Relaxed structures from a DFT study of these cases:
- Co on Si's site in RhSi (Pnma)
- Co on Rh's site in RhSi (Pnma)

They can include metastable forms and reference structures, such as a clean host or a free molecule. Learned potentials proposed many of the starting structures, and made any amorphous part.

A periodic cell (CoRh96Si95, net moment 2.7 μB), relaxed in r2SCAN:
192
Lattice="-11.0899 9.2842 0 11.0899 9.2842 0 0 -9.2842 -12.7443" pbc="T T T"
Si 1.753 -6.975 -12.378
Si -3.783 -3.879 -12.372
Si 1.746 -3.87 -12.377
Si 7.327 -0.865 -12.418
Si -9.342 -0.788 -12.396
Si -3.783 -0.764 -12.372
Si 1.746 -0.772 -12.377
Si 1.753 2.333 -12.378
Si 7.304 2.284 -12.376
Si -3.785 2.358 -12.376
Si 1.748 5.43 -12.396
Si -3.763 5.507 -12.418
Rh 0.011 -5.442 -11.454
Rh -5.514 -2.321 -11.46
Rh 0.008 -2.321 -11.457
Rh 5.563 0.738 -11.453
Rh -5.527 0.79 -11.457
Rh 0.011 0.8 -11.454
Rh -5.527 3.904 -11.453
Rh 0.015 3.906 -11.457
Rh 5.563 3.852 -11.457
Rh 0.015 10.021 -11.457
Rh 5.545 -2.321 -11.438
Rh 0.045 6.963 -11.416
Rh -2.759 -5.448 -10.852
Rh -2.754 -2.321 -10.851
Rh 8.329 0.706 -10.857
Rh -8.3 0.759 -10.855
Rh -2.759 0.806 -10.852
Rh -2.761 3.936 -10.857
Rh 2.789 3.883 -10.855
Rh 2.783 -5.417 -10.848
Rh 2.773 -2.321 -10.843
Rh 2.783 0.775 -10.848
Rh 2.817 6.963 -10.85
Rh -2.779 6.963 -10.723
Si -1.019 -3.879 -9.934
Si -6.552 -0.772 -9.931
Si -1.019 -0.763 -9.934
Si 4.514 -0.778 -9.909
Si -6.563 2.333 -9.935
Si 4.527 2.309 -9.935
Si 10.067 2.291 -9.93
Si -1.023 2.351 -9.93
Si -6.576 5.42 -9.909
Si -1.026 5.44 -9.904
Si 4.538 5.414 -9.931
Si -1.026 8.486 -9.904
Si 1.012 -5.425 -9.198
Si -4.519 -2.321 -9.198
Si 1.008 -2.321 -9.194
Si -4.525 0.782 -9.201
Si 1.012 0.783 -9.198
Si 6.56 0.763 -9.2
Si -4.53 3.879 -9.2
Si 1.021 3.88 -9.199
Si 6.565 3.861 -9.201
Si -4.546 6.963 -9.152
Si 1.04 6.963 -9.196
Si 1.021 10.046 -9.199
Rh -2.783 -0.763 -8.279
Rh 2.752 -0.771 -8.262
Rh -8.332 2.319 -8.275
Rh -2.79 2.336 -8.277
Rh 2.758 2.324 -8.275
Rh 8.3 2.306 -8.277
Rh -8.338 5.413 -8.262
Rh 2.767 5.414 -8.27
Rh 8.307 5.405 -8.279
Rh 2.767 8.512 -8.27
Rh -2.791 5.393 -8.235
Rh -2.791 8.534 -8.235
Rh -0.015 -3.877 -7.667
Rh -5.553 -0.769 -7.67
Rh -0.015 -0.765 -7.667
Rh -5.562 2.324 -7.668
Rh -0.014 2.335 -7.667
Rh 5.528 2.319 -7.668
Rh -0.01 5.425 -7.658
Rh 5.537 5.411 -7.67
Rh -0.01 8.501 -7.658
Rh -0.014 11.591 -7.667
Rh 5.523 -0.763 -7.648
Rh -5.567 5.405 -7.648
Si -1.752 -2.321 -6.751
Si -1.752 0.783 -6.748
Si 3.787 0.778 -6.735
Si -7.303 3.864 -6.735
Si -1.749 3.866 -6.724
Si 3.793 3.868 -6.739
Si 9.338 3.859 -6.748
Si -7.305 6.963 -6.729
Si -1.76 6.963 -6.728
Si 3.797 6.963 -6.738
Si -1.749 10.061 -6.724
Si 3.793 10.058 -6.739
Si -3.788 -0.77 -6.019
Si 1.748 -0.775 -6.003
Si -3.799 2.327 -6.018
Si 1.754 2.327 -6.014
Si 7.291 2.315 -6.018
Si -9.342 5.417 -6.003
Si -3.793 5.412 -5.993
Si 1.756 5.419 -6.009
Si 7.302 5.412 -6.019
Si -3.793 8.515 -5.993
Si 1.756 8.507 -6.009
Si 1.754 11.6 -6.014
Rh 0.009 -2.321 -5.089
Rh 0.017 0.786 -5.092
Rh -5.532 3.864 -5.079
Rh 0.015 3.87 -5.078
Rh 5.555 3.874 -5.085
Rh -5.533 6.963 -5.076
Rh 0.011 6.963 -5.076
Rh 5.56 6.963 -5.087
Rh -5.532 10.062 -5.079
Rh 0.015 10.056 -5.078
Rh 5.555 10.052 -5.085
Rh 0.017 13.14 -5.092
Rh -2.76 0.793 -4.505
Rh 2.791 0.779 -4.48
Rh 8.33 3.849 -4.505
Rh -8.299 3.863 -4.48
Rh -2.758 3.856 -4.468
Rh 2.786 3.872 -4.478
Rh -8.31 6.963 -4.47
Rh -2.762 6.963 -4.463
Rh 2.784 6.963 -4.475
Rh 8.332 6.963 -4.494
Rh -2.758 10.07 -4.468
Rh 2.786 10.055 -4.478
Si -1.016 -0.772 -3.566
Si -1.016 14.699 -3.566
Si -1.021 2.32 -3.547
Si 4.526 2.327 -3.55
Si -6.559 5.415 -3.547
Si -1.02 5.414 -3.546
Si 4.524 5.423 -3.549
Si -6.559 8.511 -3.547
Si -1.02 8.512 -3.546
Si 4.524 8.503 -3.549
Si -1.021 11.606 -3.547
Si 4.526 11.6 -3.55
Si 1.034 0.787 -2.839
Si -4.526 3.855 -2.816
Si 1.021 3.868 -2.82
Si 6.559 3.872 -2.837
Si -10.09 6.963 -2.794
Si -4.523 6.963 -2.809
Si 1.013 6.963 -2.815
Si 6.591 6.963 -2.823
Si -4.526 10.071 -2.816
Si 1.021 10.058 -2.82
Si 6.559 10.054 -2.837
Si 1.034 13.139 -2.839
Rh 8.271 8.585 -1.98
Rh -2.819 14.626 -1.98
Rh -2.786 2.308 -1.888
Rh 2.762 2.324 -1.895
Rh -2.782 5.398 -1.89
Rh 2.753 5.419 -1.895
Rh -8.32 8.51 -1.898
Rh -2.782 8.528 -1.89
Rh 2.753 8.508 -1.895
Rh -2.786 11.619 -1.888
Rh 2.762 11.602 -1.895
Rh 2.77 14.701 -1.898
Rh -0.009 -0.698 -1.327
Rh -0.014 2.318 -1.292
Rh -5.548 5.406 -1.288
Rh -0.016 5.404 -1.287
Rh 5.521 5.427 -1.292
Rh -5.548 8.521 -1.288
Rh -0.016 8.523 -1.287
Rh 5.521 8.5 -1.292
Rh -5.558 11.625 -1.287
Rh -0.014 11.609 -1.292
Rh 5.532 11.585 -1.287
Rh -0.009 14.624 -1.327
Si -1.756 3.851 -0.359
Si 3.791 3.876 -0.36
Si -7.285 6.963 -0.368
Si -1.758 6.963 -0.367
Si 3.786 6.963 -0.356
Si 9.338 10.001 -0.358
Si -7.294 10.057 -0.367
Si -1.756 10.076 -0.359
Si 3.791 10.05 -0.36
Si -1.752 13.209 -0.358
Si 3.796 13.154 -0.367
Co -1.857 16.247 -0.364

A periodic cell (CoRh95Si96, net moment 0.7 μB), relaxed in r2SCAN:
192
Lattice="-11.0899 9.2842 0 11.0899 9.2842 0 0 -9.2842 -12.7443" pbc="T T T"
Si 1.753 -6.963 -12.381
Si -3.792 -3.869 -12.38
Si 1.753 -3.869 -12.38
Si -9.337 -0.773 -12.381
Si -3.792 -0.773 -12.38
Si 1.753 -0.773 -12.38
Si 7.297 -0.777 -12.386
Si -3.791 2.323 -12.383
Si 1.753 2.321 -12.381
Si 7.299 2.319 -12.383
Si -3.793 5.419 -12.386
Si 1.752 5.415 -12.381
Rh 0.01 -5.415 -11.453
Rh -5.533 -2.321 -11.451
Rh 0.011 -2.321 -11.453
Rh 5.557 -2.321 -11.455
Rh -5.533 0.775 -11.452
Rh 0.01 0.773 -11.453
Rh 5.557 0.771 -11.455
Rh -5.533 3.871 -11.455
Rh 0.011 3.868 -11.454
Rh 5.557 3.867 -11.452
Rh 0.013 6.963 -11.453
Rh 0.011 10.058 -11.454
Rh 8.329 0.77 -10.854
Rh -2.761 3.872 -10.854
Rh -2.759 6.963 -10.853
Rh -2.761 -5.418 -10.849
Rh 2.784 -5.416 -10.848
Rh -2.761 -2.321 -10.847
Rh 2.784 -2.321 -10.848
Rh -8.305 0.773 -10.849
Rh -2.761 0.776 -10.849
Rh 2.784 0.774 -10.848
Rh 2.785 3.869 -10.849
Rh 2.785 6.963 -10.848
Si -1.022 -3.867 -9.919
Si -6.561 -0.773 -9.919
Si -1.022 -0.775 -9.919
Si 4.525 -0.774 -9.922
Si -6.563 2.322 -9.922
Si -1.019 2.321 -9.923
Si 4.527 2.32 -9.922
Si 10.071 2.321 -9.923
Si -6.565 5.416 -9.922
Si -1.017 5.415 -9.922
Si 4.529 5.415 -9.919
Si -1.017 8.511 -9.922
Si 1.018 -5.413 -9.191
Si -4.526 -2.321 -9.19
Si 1.017 -2.321 -9.193
Si -4.524 0.77 -9.19
Si 1.018 0.771 -9.191
Si 6.565 0.774 -9.195
Si -4.525 3.869 -9.195
Si 1.02 3.868 -9.194
Si 6.566 3.872 -9.19
Si -4.525 6.963 -9.195
Si 1.021 6.963 -9.193
Si 1.02 10.059 -9.194
Rh -2.782 -0.778 -8.259
Rh 2.76 -0.774 -8.268
Rh -8.329 2.32 -8.267
Rh -2.784 2.317 -8.267
Rh 2.761 2.322 -8.267
Rh 8.306 2.325 -8.267
Rh -8.33 5.416 -8.268
Rh -2.784 5.414 -8.269
Rh 2.763 5.415 -8.267
Rh 8.308 5.42 -8.259
Rh -2.784 8.512 -8.269
Rh 2.763 8.511 -8.267
Rh -0.014 -3.863 -7.657
Rh -5.552 -0.776 -7.653
Rh -0.014 -0.78 -7.657
Rh 5.533 -0.774 -7.662
Rh -5.556 2.322 -7.661
Rh -0.011 2.321 -7.662
Rh 5.534 2.32 -7.661
Rh -5.557 5.417 -7.662
Rh -0.01 5.416 -7.662
Rh 5.538 5.418 -7.653
Rh -0.01 8.51 -7.662
Rh -0.011 11.606 -7.662
Si -1.776 -2.321 -6.701
Si -1.753 0.77 -6.734
Si 3.791 0.774 -6.735
Si -7.299 3.869 -6.735
Si -1.753 3.867 -6.737
Si 3.796 3.868 -6.735
Si 9.337 3.872 -6.734
Si -7.302 6.963 -6.736
Si -1.753 6.963 -6.737
Si 3.798 6.963 -6.735
Si -1.753 10.059 -6.737
Si 3.796 10.058 -6.735
Si -3.779 -0.809 -5.981
Si 1.75 -0.772 -6.007
Si -3.792 2.32 -6.007
Si 1.753 2.321 -6.007
Si 7.298 2.322 -6.007
Si -9.34 5.415 -6.007
Si -3.793 5.416 -6.008
Si 1.757 5.416 -6.008
Si 7.311 5.451 -5.981
Si -3.793 8.51 -6.008
Si 1.757 8.51 -6.008
Si 1.753 11.605 -6.007
Rh -0.024 -2.321 -5.07
Rh 0.01 0.772 -5.083
Rh -5.534 3.87 -5.081
Rh 0.013 3.871 -5.082
Rh 5.561 3.867 -5.078
Rh -5.538 6.963 -5.081
Rh 0.016 6.963 -5.082
Rh 5.59 6.963 -5.078
Rh -5.534 10.057 -5.081
Rh 0.013 10.056 -5.082
Rh 5.561 10.059 -5.078
Rh 0.01 13.155 -5.083
Rh -2.76 0.763 -4.478
Rh 2.783 0.773 -4.475
Rh -8.307 3.869 -4.475
Rh -2.761 3.868 -4.477
Rh 2.786 3.87 -4.476
Rh 8.33 3.879 -4.478
Rh -8.318 6.963 -4.478
Rh -2.761 6.963 -4.477
Rh 2.796 6.963 -4.475
Co 8.334 6.963 -4.491
Rh -2.761 10.058 -4.477
Rh 2.786 10.057 -4.476
Si -1.042 -0.785 -3.566
Si -1.016 2.322 -3.552
Si 4.527 2.322 -3.55
Si 4.53 5.415 -3.55
Si 4.53 8.511 -3.55
Si -1.016 11.605 -3.552
Si 4.527 11.605 -3.55
Si -1.042 14.712 -3.566
Si -6.566 5.415 -3.55
Si -1.018 5.416 -3.55
Si -6.566 8.511 -3.55
Si -1.018 8.51 -3.55
Si 6.593 6.963 -2.853
Si 1.013 0.769 -2.825
Si -4.525 3.867 -2.82
Si 1.02 3.867 -2.822
Si 6.565 3.874 -2.821
Si -10.079 6.963 -2.821
Si -4.527 6.963 -2.821
Si 1.021 6.963 -2.823
Si -4.525 10.06 -2.82
Si 1.02 10.059 -2.822
Si 6.565 10.052 -2.821
Si 1.013 13.157 -2.825
Rh -2.784 2.312 -1.9
Rh 2.76 2.32 -1.896
Rh -2.785 5.417 -1.896
Rh 2.762 5.418 -1.897
Rh -8.332 8.509 -1.897
Rh -2.785 8.509 -1.896
Rh 2.762 8.509 -1.897
Rh 8.304 8.482 -1.926
Rh -2.784 11.614 -1.9
Rh 2.76 11.606 -1.896
Rh -2.786 14.729 -1.926
Rh 2.758 14.702 -1.897
Rh -0.016 -0.774 -1.291
Rh -0.013 2.319 -1.291
Rh -5.558 5.415 -1.289
Rh -0.012 5.415 -1.291
Rh 5.536 5.428 -1.295
Rh -5.558 8.511 -1.289
Rh -0.012 8.511 -1.291
Rh 5.536 8.499 -1.295
Rh -5.556 11.61 -1.29
Rh -0.013 11.608 -1.291
Rh 5.534 11.601 -1.29
Rh -0.016 14.701 -1.291
Si -1.754 3.866 -0.367
Si 3.793 3.87 -0.366
Si -7.299 6.963 -0.363
Si -1.754 6.963 -0.364
Si 3.791 6.963 -0.363
Si 9.336 10.049 -0.373
Si -7.298 10.058 -0.365
Si -1.754 10.06 -0.367
Si 3.793 10.056 -0.366
Si -1.754 13.162 -0.373
Si 3.792 13.153 -0.365
Si -1.749 16.247 -0.364
